Relaxed structures from a DFT study of Cr(acac)3 adsorbed on hydroxylated α-Al2O3(0001), with 15.3 bridging OH per nm²

They can include metastable forms and reference structures, such as a clean host or a free molecule. Learned potentials proposed many of the starting structures, and made any amorphous part.

A slab (Al49C15CrH42O90, net moment 3 μB), relaxed in r2SCAN+rVV10 with the first 35 atoms held:
197
Lattice="12.5758 0 0 -6.2879 10.891 0 0 0 31" pbc="T T F"
Al 0.001 0 5
Al 8.085 1.556 5
Al 3.594 3.112 5
Al -0.897 4.668 5
Al 7.187 6.224 5
Al 2.696 7.78 5
Al -1.796 9.335 5
O 11.002 0.59 5.137
O 1.299 1.069 5.137
O 3.871 1.453 5.137
O 6.511 2.146 5.137
O 9.383 2.625 5.137
O -0.621 3.009 5.137
O 2.019 3.702 5.137
O 4.892 4.181 5.137
O 7.464 4.565 5.137
O -2.472 5.258 5.137
O 0.401 5.737 5.137
O 2.972 6.121 5.137
O 5.612 6.814 5.137
O -4.091 7.293 5.137
O -1.519 7.677 5.137
O 1.121 8.369 5.137
O 3.994 8.848 5.137
O 6.565 9.233 5.137
O -3.37 9.925 5.137
O -0.498 10.404 5.137
O 2.074 10.789 5.137
Al 5.391 1.038 6.002
Al 0.899 2.594 6.002
Al 8.984 4.149 6.002
Al 4.492 5.705 6.002
Al 0.001 7.261 6.002
Al -4.49 8.817 6.002
Al 3.594 10.373 6.002
Al 2.696 0.52 6.281
Al 10.781 2.075 6.282
Al 6.288 3.631 6.281
Al 1.797 5.186 6.282
Al -2.694 6.742 6.28
Al 5.391 8.299 6.279
Al 0.899 9.854 6.281
O 4.279 0.065 7.283
O 6.789 0.557 7.282
O 9.599 0.934 7.28
O -0.215 1.624 7.283
O 2.299 2.117 7.28
O 5.108 2.487 7.28
O 7.867 3.174 7.283
O 10.382 3.67 7.282
O 0.613 4.047 7.282
O 3.376 4.732 7.28
O 5.89 5.226 7.275
O 8.698 5.598 7.278
O -1.117 6.289 7.281
O 1.397 6.781 7.276
O 4.207 7.157 7.274
O 6.97 7.846 7.277
O -3.092 8.337 7.277
O -0.287 8.711 7.279
O 2.481 9.402 7.277
O 4.996 9.898 7.278
O -4.772 10.27 7.276
Al 7.186 6.222 8.145
Al 2.694 7.778 8.143
Al 0.008 0.003 8.151
Al 8.087 1.554 8.154
Al 3.596 3.111 8.154
Al -0.899 4.668 8.157
Al -1.798 9.332 8.153
Al 5.387 1.033 8.614
Al 0.898 2.601 8.617
Al 8.978 4.147 8.614
Al 4.487 5.703 8.608
Al -0.006 7.262 8.608
Al -4.488 8.817 8.607
Al 3.598 10.378 8.608
O 8.365 0.122 9.463
O 11.191 0.482 9.472
O 1.117 0.969 9.468
O 3.873 1.678 9.468
O 6.69 2.026 9.478
O 9.194 2.519 9.472
O -0.618 3.236 9.476
O 2.195 3.597 9.48
O 4.705 4.076 9.463
O 7.455 4.781 9.463
O -2.296 5.142 9.475
O 0.2 5.641 9.473
O 2.976 6.345 9.457
O 5.795 6.7 9.457
O 8.291 7.179 9.453
O -1.526 7.889 9.474
O 1.309 8.267 9.45
O 3.821 8.745 9.454
O 6.573 9.463 9.459
O -3.179 9.816 9.457
O -0.678 10.287 9.475
Al 2.708 0.515 10.385
Al 10.781 2.076 10.392
Al 6.282 3.622 10.388
Al 1.788 5.205 10.416
Al -2.727 6.729 10.396
Al 5.407 8.306 10.371
Al 0.914 9.848 10.375
Al -0.01 0.03 10.725
Al 8.059 1.568 10.731
Al 3.561 3.145 10.725
Al -0.922 4.694 10.731
Al 7.146 6.232 10.712
Al 2.723 7.791 10.703
Al -1.812 9.335 10.725
O 4.254 7.319 11.545
O 6.933 0.418 11.609
O 9.603 1.094 11.574
O -0.416 1.545 11.641
O 2.456 1.993 11.617
O 5.1 2.669 11.588
O 7.655 3.089 11.635
O -2.044 3.547 11.616
O 0.606 4.267 11.618
O 3.162 4.667 11.622
O 6.035 5.106 11.622
O 8.667 5.759 11.575
O 1.581 6.698 11.594
H 0.768 7.221 11.561
O 6.784 7.778 11.591
O -2.969 8.225 11.57
H 7.553 8.374 11.561
O -0.259 8.812 11.583
O 2.293 9.319 11.599
O 5.149 9.783 11.602
H 3.033 9.949 11.628
O -4.756 10.441 11.568
O -2.2 10.86 11.628
H 4.845 0.579 11.65
H 0.336 2.161 11.676
H 8.408 3.705 11.655
H 3.896 5.301 11.666
O -1.416 6.169 11.667
H -0.847 6.92 11.857
H 7.295 0.126 12.449
H 2.869 1.699 12.434
H -1.615 3.264 12.428
H 6.483 4.82 12.423
H 5.537 9.494 12.431
H 9.764 1.365 12.477
H 5.224 3.05 12.457
H 0.757 4.712 12.457
H 8.877 6.019 12.473
H 4.384 7.54 12.465
H -2.829 8.078 12.512
H -0.127 9.029 12.514
H -4.563 10.713 12.466
H 2.439 8.248 13.617
H 7.089 8.327 13.648
H 2.899 6.559 14.006
H 5.251 1.59 14.124
C 2.324 7.427 14.324
O 0.053 8.071 14.392
C 0.88 7.095 14.49
O -3.033 8.349 14.472
C 7.272 8.981 14.504
H 6.639 9.868 14.454
H -2.153 3.923 14.617
C -3.856 9.327 14.616
H 1.223 4.998 14.666
H 2.075 0.531 14.818
H -0.477 3.34 14.804
C 0.489 5.785 14.784
H 3.757 2.222 14.854
C -3.465 10.64 14.872
C 4.593 1.537 14.998
C 4.154 0.111 15.129
C -1.237 4.008 15.208
C -0.804 5.444 15.191
H 2.675 7.758 15.309
H 7.015 8.419 15.408
O -1.226 10.179 15.461
O -1.681 6.281 15.582
Cr -1.452 8.226 15.64
H 5.181 1.835 15.867
H -1.488 3.706 16.228
O -0.034 8.14 17
O -2.78 8.44 17.076
C -0.121 8.422 18.235
C -2.569 8.69 18.303
H 1.843 9.165 18.542
H -4.344 9.792 18.673
H 1.665 7.444 18.84
C -1.31 8.72 18.91
C 1.182 8.413 18.979
H -4.458 8.084 19.061
C -3.801 8.955 19.117
H 1.059 8.613 20.041
H -1.256 8.944 19.965
H -3.576 9.175 20.158

A slab (Al49C15CrH42O90, net moment 3 μB), relaxed in r2SCAN+rVV10 with the first 35 atoms held:
197
Lattice="12.5758 0 0 -6.2879 10.891 0 0 0 31" pbc="T T F"
Al 0.001 0 5
Al 8.085 1.556 5
Al 3.594 3.112 5
Al -0.897 4.668 5
Al 7.187 6.224 5
Al 2.696 7.78 5
Al -1.796 9.335 5
O 11.002 0.59 5.137
O 1.299 1.069 5.137
O 3.871 1.453 5.137
O 6.511 2.146 5.137
O 9.383 2.625 5.137
O -0.621 3.009 5.137
O 2.019 3.702 5.137
O 4.892 4.181 5.137
O 7.464 4.565 5.137
O -2.472 5.258 5.137
O 0.401 5.737 5.137
O 2.972 6.121 5.137
O 5.612 6.814 5.137
O -4.091 7.293 5.137
O -1.519 7.677 5.137
O 1.121 8.369 5.137
O 3.994 8.848 5.137
O 6.565 9.233 5.137
O -3.37 9.925 5.137
O -0.498 10.404 5.137
O 2.074 10.789 5.137
Al 5.391 1.038 6.002
Al 0.899 2.594 6.002
Al 8.984 4.149 6.002
Al 4.492 5.705 6.002
Al 0.001 7.261 6.002
Al -4.49 8.817 6.002
Al 3.594 10.373 6.002
Al 2.696 0.518 6.281
Al 10.78 2.074 6.28
Al 6.29 3.631 6.281
Al 1.796 5.188 6.281
Al -2.694 6.743 6.281
Al 5.391 8.298 6.28
Al 0.897 9.856 6.281
O 4.272 0.071 7.282
O 6.787 0.562 7.276
O 9.6 0.933 7.278
O -0.214 1.619 7.281
O 2.296 2.117 7.282
O 5.103 2.491 7.282
O 7.87 3.176 7.281
O 10.385 3.668 7.278
O 0.614 4.044 7.281
O 3.374 4.736 7.284
O 5.89 5.226 7.278
O 8.702 5.598 7.277
O -1.114 6.29 7.278
O 1.398 6.784 7.279
O 4.207 7.155 7.28
O 6.972 7.841 7.281
O -3.09 8.338 7.278
O -0.285 8.714 7.279
O 2.479 9.402 7.278
O 4.994 9.892 7.274
O -4.774 10.266 7.279
Al 7.192 6.218 8.149
Al 2.694 7.782 8.147
Al -6.285 10.884 8.148
Al 8.085 1.554 8.154
Al 3.592 3.114 8.152
Al -0.898 4.67 8.152
Al -1.796 9.339 8.156
Al 5.383 1.046 8.615
Al 0.899 2.589 8.608
Al 8.986 4.145 8.612
Al 4.488 5.71 8.611
Al -0.004 7.269 8.61
Al -4.485 8.809 8.614
Al 3.591 10.373 8.607
O 8.363 0.131 9.455
O 11.19 0.461 9.463
O 1.113 0.956 9.471
O 3.858 1.689 9.476
O 6.694 2.041 9.467
O 9.203 2.516 9.469
O -0.618 3.213 9.467
O 2.193 3.599 9.476
O 4.705 4.081 9.464
O 7.466 4.784 9.462
O -2.282 5.132 9.467
O 0.205 5.636 9.466
O 2.964 6.358 9.466
O 5.798 6.694 9.47
O 8.309 7.178 9.466
O -1.518 7.892 9.468
O 1.303 8.271 9.466
O 3.817 8.744 9.458
O 6.565 9.441 9.462
O -3.182 9.808 9.467
O -0.69 10.308 9.459
Al 2.696 0.51 10.387
Al 10.786 2.048 10.385
Al 6.29 3.629 10.388
Al 1.786 5.219 10.381
Al -2.674 6.73 10.398
Al 5.395 8.278 10.393
Al 0.899 9.889 10.389
Al 8.073 1.586 10.733
Al 3.574 3.16 10.72
Al -0.909 4.635 10.725
Al 7.182 6.233 10.715
Al 2.685 7.831 10.711
Al -1.794 9.349 10.732
Al 6.265 10.858 10.717
O 4.066 0.01 11.604
O 6.924 0.481 11.583
H 4.824 0.62 11.624
O 9.616 1.083 11.563
O -0.419 1.492 11.621
H 0.427 1.958 11.598
O 2.386 2.066 11.624
O 5.098 2.671 11.574
O 7.667 3.107 11.63
O 10.537 3.519 11.6
H 8.412 3.732 11.645
O 0.642 4.351 11.627
O 3.165 4.696 11.606
O 6.049 5.112 11.609
H 3.915 5.314 11.646
O 8.717 5.761 11.574
O -1.336 6.147 11.64
O 1.481 6.757 11.599
O 4.2 7.318 11.57
O 6.777 7.75 11.618
O -2.923 8.221 11.607
O -0.249 9.008 11.614
O 2.292 9.349 11.605
O 5.15 9.747 11.623
H 3.034 9.975 11.636
O -4.758 10.449 11.569
H -0.494 6.613 11.699
H 7.526 8.369 11.655
H 0.168 8.174 11.846
H 1.075 3.536 11.898
H 7.179 0.11 12.431
H 6.447 4.811 12.43
H 1.764 6.374 12.434
H 9.781 1.303 12.479
H 2.714 1.761 12.476
H 5.268 2.907 12.486
H -1.708 3.304 12.474
H 8.884 6.026 12.478
H 4.317 7.637 12.465
H -2.611 8.015 12.491
H 5.529 9.506 12.474
H -4.594 10.571 12.507
H -0.229 2.443 13.587
H 5.916 6.964 13.557
H -1.197 10.094 13.581
H 0.991 3.266 14.539
C 0.003 2.803 14.592
C 5.53 6.912 14.58
H 4.573 7.442 14.609
H -1.017 8.664 14.572
C -0.998 9.757 14.601
H -0.725 3.549 14.908
H 5.363 5.874 14.863
H -0.008 10.088 14.911
O 0.895 0.716 15.166
O 6.712 8.837 15.202
O -3.253 9.833 15.223
C 0.05 1.612 15.496
C 6.487 7.617 15.491
C -2.081 10.249 15.503
Cr -4.855 10.107 16.31
C 4.522 0.229 16.554
C -0.822 1.536 16.588
C 7.063 6.917 16.557
H 5.557 0.514 16.672
H 11.073 2.361 16.741
H 6.797 5.876 16.673
C 3.592 0.766 17.448
O 6.129 10.314 17.43
C 11.665 0.447 17.461
O 2.348 0.505 17.457
C 7.959 7.467 17.479
O -4.236 8.679 17.494
H 5.11 1.942 18.449
H 3.481 2.662 18.404
H 3.663 10.463 18.36
C 10.608 0.428 18.527
H 10.016 1.341 18.543
C 4.044 1.732 18.505
H 8.231 5.565 18.477
H -2.946 6.667 18.52
C 8.542 6.604 18.56
H 11.083 0.28 19.498
H 3.805 1.321 19.488
H 8.236 6.998 19.532

A slab (Al49C15CrH42O90, net moment 3 μB), relaxed in r2SCAN+rVV10 with the first 35 atoms held:
197
Lattice="12.5758 0 0 -6.2879 10.891 0 0 0 31" pbc="T T F"
Al 0.001 0 5
Al 8.085 1.556 5
Al 3.594 3.112 5
Al -0.897 4.668 5
Al 7.187 6.224 5
Al 2.696 7.78 5
Al -1.796 9.335 5
O 11.002 0.59 5.137
O 1.299 1.069 5.137
O 3.871 1.453 5.137
O 6.511 2.146 5.137
O 9.383 2.625 5.137
O -0.621 3.009 5.137
O 2.019 3.702 5.137
O 4.892 4.181 5.137
O 7.464 4.565 5.137
O -2.472 5.258 5.137
O 0.401 5.737 5.137
O 2.972 6.121 5.137
O 5.612 6.814 5.137
O -4.091 7.293 5.137
O -1.519 7.677 5.137
O 1.121 8.369 5.137
O 3.994 8.848 5.137
O 6.565 9.233 5.137
O -3.37 9.925 5.137
O -0.498 10.404 5.137
O 2.074 10.789 5.137
Al 5.391 1.038 6.002
Al 0.899 2.594 6.002
Al 8.984 4.149 6.002
Al 4.492 5.705 6.002
Al 0.001 7.261 6.002
Al -4.49 8.817 6.002
Al 3.594 10.373 6.002
Al 2.696 0.519 6.281
Al 10.78 2.075 6.281
Al 6.289 3.631 6.281
Al 1.797 5.187 6.28
Al -2.695 6.743 6.28
Al 5.391 8.299 6.281
Al 0.898 9.854 6.281
O 4.278 0.067 7.277
O 6.79 0.56 7.28
O 9.597 0.933 7.282
O -0.217 1.621 7.282
O 2.297 2.115 7.277
O 5.11 2.49 7.278
O 7.868 3.177 7.284
O 10.382 3.669 7.277
O 0.615 4.045 7.277
O 3.378 4.733 7.28
O 5.891 5.228 7.28
O 8.698 5.599 7.279
O -1.114 6.289 7.278
O 1.4 6.784 7.279
O 4.209 7.157 7.28
O 6.969 7.844 7.28
O -3.093 8.338 7.275
O -0.283 8.712 7.279
O 2.477 9.401 7.283
O 4.99 9.894 7.278
O -4.777 10.268 7.277
Al 3.597 3.109 8.147
Al -0.898 4.667 8.147
Al -1.798 9.335 8.148
Al 8.086 1.554 8.155
Al 7.189 6.224 8.153
Al 2.697 7.778 8.151
Al 6.288 10.888 8.153
Al 5.389 1.036 8.613
Al 0.897 2.592 8.61
Al 8.979 4.15 8.611
Al 4.492 5.707 8.61
Al -0.005 7.266 8.61
Al -4.493 8.82 8.612
Al 3.589 10.373 8.614
O 8.359 0.12 9.472
O 11.185 0.475 9.47
O 1.112 0.962 9.466
O 3.872 1.679 9.457
O 6.693 2.032 9.479
O 9.195 2.521 9.47
O -0.62 3.235 9.462
O 2.203 3.593 9.464
O 4.707 4.079 9.467
O 7.462 4.786 9.47
O -2.29 5.144 9.464
O 0.216 5.635 9.462
O 2.975 6.345 9.463
O 5.795 6.699 9.477
O 8.294 7.186 9.463
O -1.526 7.9 9.457
O 1.302 8.255 9.477
O 3.808 8.745 9.469
O 6.56 9.453 9.461
O -3.182 9.821 9.45
O -0.68 10.299 9.466
Al 2.698 0.518 10.392
Al 10.78 2.074 10.378
Al 6.289 3.628 10.39
Al 1.8 5.186 10.374
Al -2.701 6.745 10.39
Al 5.395 8.298 10.39
Al 0.893 9.85 10.402
Al 12.565 0.017 10.728
Al 8.063 1.571 10.731
Al 3.572 3.13 10.713
Al -0.921 4.694 10.713
Al 7.168 6.241 10.727
Al 2.676 7.803 10.72
Al -1.822 9.356 10.714
O 6.945 0.44 11.633
O 9.611 1.102 11.572
O -0.419 1.555 11.611
O 2.453 2.005 11.595
H 0.341 2.163 11.614
O 5.11 2.662 11.575
O 7.667 3.096 11.642
O -2.036 3.56 11.619
O 0.62 4.221 11.571
O 3.177 4.652 11.631
O 6.05 5.107 11.628
H 3.933 5.263 11.647
O 8.708 5.769 11.575
O -1.324 6.221 11.602
O 1.574 6.658 11.623
H -0.598 6.867 11.608
O 4.216 7.329 11.58
O 6.769 7.764 11.635
O -2.973 8.24 11.575
H 7.531 8.37 11.635
O -0.289 8.879 11.576
O 2.277 9.321 11.633
O 5.155 9.78 11.625
O -4.76 10.444 11.557
O -2.216 10.876 11.619
H 4.825 0.598 11.66
H 8.422 3.711 11.655
H 3.028 9.937 11.651
H 7.349 0.107 12.438
H 2.868 1.712 12.412
H -1.601 3.246 12.416
H 6.488 4.795 12.424
H 2.047 6.337 12.396
H 5.575 9.495 12.441
H 9.773 1.37 12.476
H 5.213 2.979 12.473
H 0.782 4.548 12.456
H 8.916 6.043 12.472
H 4.356 7.647 12.472
H -2.676 8.076 12.474
H -0.23 9.131 12.501
H -4.517 10.489 12.486
H 0.494 1.313 13.648
H 0.257 6.977 13.619
H 6.496 1.886 13.993
H 6.721 6.605 14.075
H -0.454 5.441 14.2
H 1.216 2.822 14.256
C 1.096 1.755 14.441
C -0.354 6.509 14.39
O -1.676 8.457 14.372
C -1.681 7.18 14.491
O -3.903 10.675 14.471
C 2.412 1.061 14.58
H -2.801 5.364 14.592
H 3.516 2.878 14.707
C -2.843 6.437 14.726
C 3.572 1.802 14.81
H 7.432 5.174 14.851
C 6.063 2.042 14.989
C 7.241 6.24 14.969
C 4.815 1.22 15.103
H 5.853 3.106 15.098
C 8.512 7.024 15.091
H 0.566 1.611 15.389
H 0.138 6.66 15.358
O 4.971 0.009 15.455
O -4.186 8.219 15.51
Cr -2.75 9.56 15.603
H 6.798 1.725 15.728
H 6.595 6.42 15.829
O -1.754 8.535 16.961
O -3.641 10.552 17.049
C -1.784 8.657 18.225
C -3.459 10.459 18.303
H -1.113 6.697 18.693
H 0.156 7.91 18.662
H 2.199 1.533 18.804
H 0.946 0.312 18.946
C -2.579 9.569 18.925
C -0.875 7.725 18.972
C 2.004 0.509 19.131
H -2.515 9.582 20.003
H -0.955 7.839 20.05
H 2.209 0.42 20.195

A slab (Al49C15CrH42O90, net moment 3 μB), relaxed in r2SCAN+rVV10 with the first 35 atoms held:
197
Lattice="12.5758 0 0 -6.2879 10.891 0 0 0 31" pbc="T T F"
Al 0.001 0 5
Al 8.085 1.556 5
Al 3.594 3.112 5
Al -0.897 4.668 5
Al 7.187 6.224 5
Al 2.696 7.78 5
Al -1.796 9.335 5
O 11.002 0.59 5.137
O 1.299 1.069 5.137
O 3.871 1.453 5.137
O 6.511 2.146 5.137
O 9.383 2.625 5.137
O -0.621 3.009 5.137
O 2.019 3.702 5.137
O 4.892 4.181 5.137
O 7.464 4.565 5.137
O -2.472 5.258 5.137
O 0.401 5.737 5.137
O 2.972 6.121 5.137
O 5.612 6.814 5.137
O -4.091 7.293 5.137
O -1.519 7.677 5.137
O 1.121 8.369 5.137
O 3.994 8.848 5.137
O 6.565 9.233 5.137
O -3.37 9.925 5.137
O -0.498 10.404 5.137
O 2.074 10.789 5.137
Al 5.391 1.038 6.002
Al 0.899 2.594 6.002
Al 8.984 4.149 6.002
Al 4.492 5.705 6.002
Al 0.001 7.261 6.002
Al -4.49 8.817 6.002
Al 3.594 10.373 6.002
Al 2.696 0.519 6.281
Al 10.78 2.075 6.28
Al 6.289 3.631 6.281
Al 1.798 5.187 6.281
Al -2.694 6.743 6.281
Al 5.39 8.298 6.28
Al 0.899 9.854 6.282
O 4.277 0.067 7.283
O 6.79 0.559 7.28
O 9.598 0.933 7.279
O -0.216 1.621 7.281
O 2.299 2.116 7.28
O 5.107 2.488 7.281
O 7.868 3.177 7.28
O 10.382 3.671 7.278
O 0.616 4.045 7.279
O 3.377 4.732 7.282
O 5.89 5.225 7.276
O 8.7 5.599 7.277
O -1.115 6.289 7.282
O 1.398 6.782 7.279
O 4.205 7.155 7.277
O 6.97 7.846 7.274
O -3.091 8.34 7.277
O -0.284 8.712 7.282
O 2.478 9.401 7.281
O 4.991 9.895 7.278
O -4.773 10.269 7.277
Al 8.087 1.555 8.149
Al -0.896 4.667 8.149
Al 7.188 6.225 8.144
Al 3.596 3.11 8.154
Al 2.695 7.777 8.153
Al -1.796 9.334 8.155
Al -6.285 10.888 8.151
Al 5.388 1.038 8.614
Al 0.898 2.593 8.611
Al 8.98 4.152 8.611
Al 4.488 5.704 8.609
Al -0.004 7.264 8.614
Al -4.492 8.819 8.611
Al 3.591 10.371 8.611
O 8.364 0.122 9.468
O 11.182 0.475 9.472
O 1.112 0.963 9.463
O 3.87 1.676 9.471
O 6.694 2.034 9.473
O 9.199 2.522 9.464
O -0.619 3.235 9.46
O 2.202 3.589 9.475
O 4.704 4.074 9.468
O 7.461 4.785 9.463
O -2.293 5.145 9.475
O 0.214 5.634 9.466
O 2.971 6.342 9.467
O 5.793 6.701 9.454
O 8.299 7.189 9.451
O -1.524 7.9 9.469
O 1.306 8.257 9.471
O 3.805 8.741 9.465
O 6.562 9.456 9.454
O -3.183 9.815 9.469
O -0.682 10.3 9.471
Al 2.692 0.515 10.39
Al 10.787 2.072 10.376
Al 6.289 3.631 10.394
Al 1.798 5.186 10.388
Al -2.702 6.743 10.398
Al 5.391 8.293 10.382
Al 0.902 9.853 10.389
Al 12.555 0.006 10.723
Al 8.065 1.578 10.717
Al 3.573 3.13 10.727
Al -0.919 4.693 10.717
Al 7.158 6.241 10.705
Al 2.677 7.8 10.727
Al -1.816 9.353 10.729
O 6.945 0.445 11.617
H 4.83 0.607 11.639
O 9.602 1.115 11.588
O -0.411 1.542 11.614
O 2.443 2.002 11.614
H 0.354 2.143 11.627
O 5.112 2.654 11.582
O 7.666 3.098 11.632
O -2.027 3.546 11.612
O 0.621 4.218 11.576
O 3.18 4.658 11.635
O 6.027 5.113 11.591
H 3.933 5.276 11.622
O 8.689 5.802 11.583
O -1.324 6.205 11.632
O 1.551 6.667 11.616
O 4.213 7.323 11.578
O 6.758 7.757 11.604
O -2.949 8.233 11.611
O -0.271 8.877 11.568
O 2.275 9.323 11.632
O 5.152 9.761 11.609
O -4.763 10.437 11.56
O -2.21 10.881 11.636
H 8.401 3.733 11.656
H -0.58 6.831 11.658
H 7.505 8.377 11.658
H 3.036 9.928 11.658
H 7.364 0.143 12.428
H 2.819 1.696 12.443
H -1.575 3.24 12.402
H 8.735 6.247 12.435
H 1.963 6.391 12.438
H 5.545 9.425 12.425
H 9.708 1.504 12.456
H 5.289 2.951 12.475
H 0.766 4.529 12.47
H 6.376 4.896 12.463
H 4.401 7.598 12.478
H -2.639 7.975 12.483
H -0.093 9.104 12.479
H -4.626 10.665 12.483
H 10.894 0.095 13.574
H -2.631 4.998 13.664
H 3.921 4.928 14.041
H 8.982 3.547 14.054
H -2.037 10.86 14.074
C 11.48 0.408 14.437
H 11.708 1.47 14.365
C 9.243 4.556 14.37
O 8.204 6.676 14.41
O 6.268 9.204 14.393
C 8.029 5.413 14.534
C 6.426 10.465 14.557
H 6.723 3.742 14.735
C 1.372 0.169 14.84
H 1.443 1.248 14.781
C 6.794 4.819 14.812
C 3.867 0.101 15.094
C 4.302 4.873 15.07
C 5.639 5.549 15.128
C -3.761 10.326 15.156
H 10.893 0.214 15.341
H 3.793 1.171 15.285
H 4.38 3.817 15.33
H 9.724 4.51 15.354
O 5.635 6.781 15.442
O -3.764 9.094 15.47
Cr 7.223 7.936 15.565
H 3.594 5.373 15.728
H -1.729 10.527 15.795
O 8.042 6.838 16.98
O 6.404 9.051 16.969
C 8.082 7.057 18.231
C 6.619 9.034 18.221
H -0.087 0.189 18.604
H -2.644 6.111 18.668
H 8.53 5.067 18.824
H 4.835 10.004 18.842
C 7.434 8.111 18.882
C 8.898 6.076 19.02
C 5.911 10.104 18.999
H 7.542 8.196 19.953
H 8.872 6.274 20.088
H 6.129 10.061 20.063

The free adsorbate (C15CrH21O6, net moment 3 μB), relaxed in r2SCAN+rVV10:
43
C15CrH21O6
Cr 0.005 -0.007 -0.027
C -0.375 4.171 -0.687
C -0.655 2.703 -0.827
O 0.085 1.945 -0.127
C -1.671 2.269 -1.686
C -2.001 0.927 -1.904
C -3.107 0.577 -2.856
O -1.431 -0.067 -1.354
H -1.034 4.782 -1.3
H 0.663 4.362 -0.963
H -0.483 4.456 0.361
H -2.232 3.02 -2.224
H -3.553 1.454 -3.319
H -2.717 -0.087 -3.629
H -3.875 0.019 -2.317
C 2.645 0.125 3.296
C 1.347 0.119 2.541
O 1.459 0.016 1.28
C 0.139 0.222 3.239
C -1.123 0.228 2.635
C -2.355 0.335 3.486
O -1.339 0.148 1.386
H 3.252 0.964 2.949
H 2.502 0.199 4.371
H 3.199 -0.786 3.062
H 0.184 0.3 4.316
H -2.125 0.415 4.546
H -2.932 1.207 3.171
H -2.983 -0.541 3.314
C 0.341 -4.237 -0.185
C 0.601 -2.8 -0.536
O -0.073 -1.955 0.131
C 1.53 -2.487 -1.534
C 1.837 -1.184 -1.944
C 2.848 -0.965 -3.032
O 1.322 -0.125 -1.467
H 0.551 -4.388 0.875
H -0.718 -4.453 -0.334
H 0.94 -4.925 -0.776
H 2.039 -3.303 -2.025
H 3.254 -1.897 -3.417
H 3.658 -0.346 -2.644
H 2.381 -0.406 -3.845
